Relaxed surfaces of FeInO3 (R32)

Miller indices refer to the conventional cell with roughly a = 5.2 Å, c = 14.3 Å. A slab's termination, or an adsorbate's site, needn't be the most stable one. Unless it was free, the lattice is the bulk crystal's, which may come from another functional.

A (01-12) slab (6 Fe, 6 In and 18 O atoms), relaxed in r2SCAN:
30
Lattice="5.2916 0 0 0 5.6051 0 0 0 24.4995" pbc="T T F"
O 4.389 0.986 7.296
O 3.411 3.711 7.328
In 5.211 4.678 7.61
Fe 2.828 1.922 7.732
O 1.684 0.305 8.323
O 1.143 3.105 8.25
In 0.054 1.589 9.21
Fe 2.646 4.382 9.151
O 3.405 2.379 9.557
O 4.411 5.07 9.677
O 1.764 4.196 10.969
O 0.743 1.304 11.153
Fe 5.273 4.95 11.421
In 2.626 2.143 11.467
O 3.795 0.609 12.25
O 4.337 3.412 12.25
In 2.626 4.681 13.032
Fe 5.273 1.874 13.079
O 0.743 5.52 13.347
O 1.764 2.628 13.531
O 4.411 1.754 14.823
O 3.405 4.444 14.942
Fe 2.646 2.442 15.348
In 0.054 5.235 15.29
O 1.684 0.914 16.177
O 1.143 3.719 16.249
Fe 2.829 4.902 16.767
In 5.211 2.146 16.89
O 4.389 0.233 17.204
O 3.411 3.113 17.172

A (0001) slab (6 Fe, 6 In and 18 O atoms), relaxed in r2SCAN with the first 10 atoms held:
30
Lattice="5.2916 0 0 -2.6458 4.5827 0 0 0 27.7666" pbc="T T F"
In 0 3.055 11.869
O 3.801 0 12.7
O 0.746 1.291 12.7
O -1.9 3.291 12.7
In 2.646 1.528 13.532
Fe 0 0 14.203
O 1.794 0.051 15.05
O 4.35 1.528 15.05
O 1.794 3.004 15.05
Fe 0 3.055 15.897
In 0 0 7.841
O 3.324 0.167 7.955
O 1.128 1.621 7.955
O 3.485 2.795 7.955
In 0 3.055 8.907
Fe 2.646 1.528 9.289
O -0.854 1.538 10.318
O 1.741 3.074 10.318
O -0.887 4.553 10.318
Fe 0 0 11.221
In 2.646 1.528 16.55
O 0.739 1.722 17.408
O -1.524 3.081 17.408
O 0.785 4.362 17.408
In 0 0 18.425
Fe 0 3.055 18.834
O -0.863 1.566 19.724
O 1.721 3.052 19.724
O -0.858 4.547 19.724
Fe 2.646 1.528 19.999

A (10-14) slab (16 Fe, 16 In and 48 O atoms), relaxed in r2SCAN:
80
Lattice="7.7083 0 0 0 10.5833 0 0 0 25.5151" pbc="T T F"
O 7.4 1.338 7.225
O 3.862 3.565 7.229
O 0.833 4.727 7.866
O 1.113 9.728 7.912
In 2.967 5.144 8.094
O 4.843 0.693 8.164
O 5.339 6.194 8.152
Fe 6.769 0.091 8.37
In 0.623 2.687 8.382
In 2.885 10.578 8.413
O 2.783 7.157 8.498
Fe 4.521 2.586 8.61
Fe 6.827 5.239 8.589
Fe 4.681 7.729 8.94
In 0.861 7.977 8.887
O 6.306 3.477 9.045
O 6.381 8.743 8.99
O 2.445 1.925 9.086
O 3.536 4.206 9.923
O 7.455 0.899 10.012
O 7.619 6.344 9.989
O 3.594 9.3 9.954
O 4.604 1.96 10.712
O 0.913 3.56 10.838
O 4.668 7.182 10.815
O 1.01 8.792 10.934
Fe 2.639 2.7 10.969
In 6.57 2.655 11.075
In 6.611 7.971 11.209
Fe 2.769 8.017 11.368
In 4.318 0.058 11.468
In 4.307 5.254 11.539
Fe 0.486 0.065 11.578
Fe 0.528 5.285 11.619
O 2.255 0.865 11.819
O 6.253 4.575 11.927
O 2.265 6.216 11.859
O 6.195 9.857 11.962
O 7.243 1.519 12.726
O 3.334 3.646 12.688
O 7.287 6.811 12.789
O 3.488 8.937 12.827
O 0.627 4.565 13.553
O 0.569 9.866 13.588
O 4.557 0.924 13.656
O 4.566 6.156 13.696
Fe 6.336 5.356 13.937
Fe 6.293 10.577 13.896
In 2.503 5.349 14.047
In 2.514 10.545 13.976
Fe 4.052 2.725 14.147
In 0.211 2.679 14.305
In 0.251 7.947 14.44
Fe 4.183 7.991 14.546
O 5.812 3.5 14.581
O 2.153 1.89 14.7
O 5.909 8.851 14.677
O 2.217 7.251 14.803
O 6.911 1.052 15.526
O 7.075 6.191 15.502
O 3.228 4.008 15.561
O 3.285 9.498 15.592
O 4.377 7.216 16.429
O 0.44 3.452 16.525
O 0.516 8.769 16.47
Fe 2.141 2.438 16.575
In 5.961 2.686 16.628
Fe 2.301 7.877 16.905
Fe 7.703 10.531 16.925
O 4.039 1.865 17.017
In 3.936 5.286 17.102
Fe 0.052 5.383 17.145
In 6.199 7.979 17.133
O 1.482 0.902 17.363
O 1.979 5.985 17.351
In 3.855 10.436 17.421
O 5.708 4.436 17.603
O 5.989 10.019 17.649
O 7.13 6.629 18.289
O 2.96 8.857 18.286

A (10-17) slab (12 Fe, 12 In and 36 O atoms), relaxed in r2SCAN with the first 24 atoms held:
60
Lattice="5.2916 0 0 -2.6458 11.68 0 0 0 26.3246" pbc="T T F"
Fe 2.646 2.685 11.311
In 0 4.353 11.311
O 0.746 6.302 11.26
O 1.794 0.898 11.452
O -1.491 7.485 11.779
O 4.439 2.391 12.107
Fe 0 0.604 12.248
In 0 10.616 12.248
O 0.746 8.667 12.299
O 1.705 3.742 12.701
O -1.9 10.498 13.104
Fe 0 6.88 13.155
In 2.646 8.549 13.155
O -0.852 5.094 13.295
O 3.801 0 13.623
O 1.794 6.586 13.951
O 0.746 1.182 14.143
In 0 3.131 14.092
Fe 2.646 4.8 14.092
O -0.941 7.938 14.545
O 3.391 3.013 14.948
In 2.646 1.064 14.999
Fe 2.646 11.076 14.999
O 1.794 9.289 15.139
O 1.645 2.703 7.313
O 4.33 4.127 7.831
Fe -0.058 5.651 8.161
In 0.03 2.162 8.398
Fe 2.56 3.752 8.495
O 1.72 5.537 8.476
O -2.094 11.672 8.591
O -0.849 7.031 9.065
O 3.477 1.936 9.313
In 2.436 0.206 9.483
O 1.762 8.536 9.647
Fe 2.658 10.151 9.692
O 1.136 3.144 9.996
In 2.655 6.485 10.227
O -0.802 9.9 10.229
Fe 0.055 8.067 10.432
O 3.378 4.454 10.472
O 1.647 11.248 10.873
O 1.185 4.215 15.447
In 2.653 7.359 15.885
O -0.981 10.768 15.907
O 3.333 5.396 16.098
Fe 0.02 8.974 16.208
O 4.375 0.532 16.369
Fe 2.857 3.536 16.728
In 0.018 5.347 16.742
O 0.816 7.182 16.83
O 1.837 1.975 17.033
O -1.52 8.355 17.321
O -0.71 3.544 17.539
Fe -0.022 1.675 17.831
O 0.785 9.876 17.837
In 2.804 10.023 17.853
In 2.792 0.19 18.069
O 0.872 0.005 18.701
O 3.997 1.444 19.077
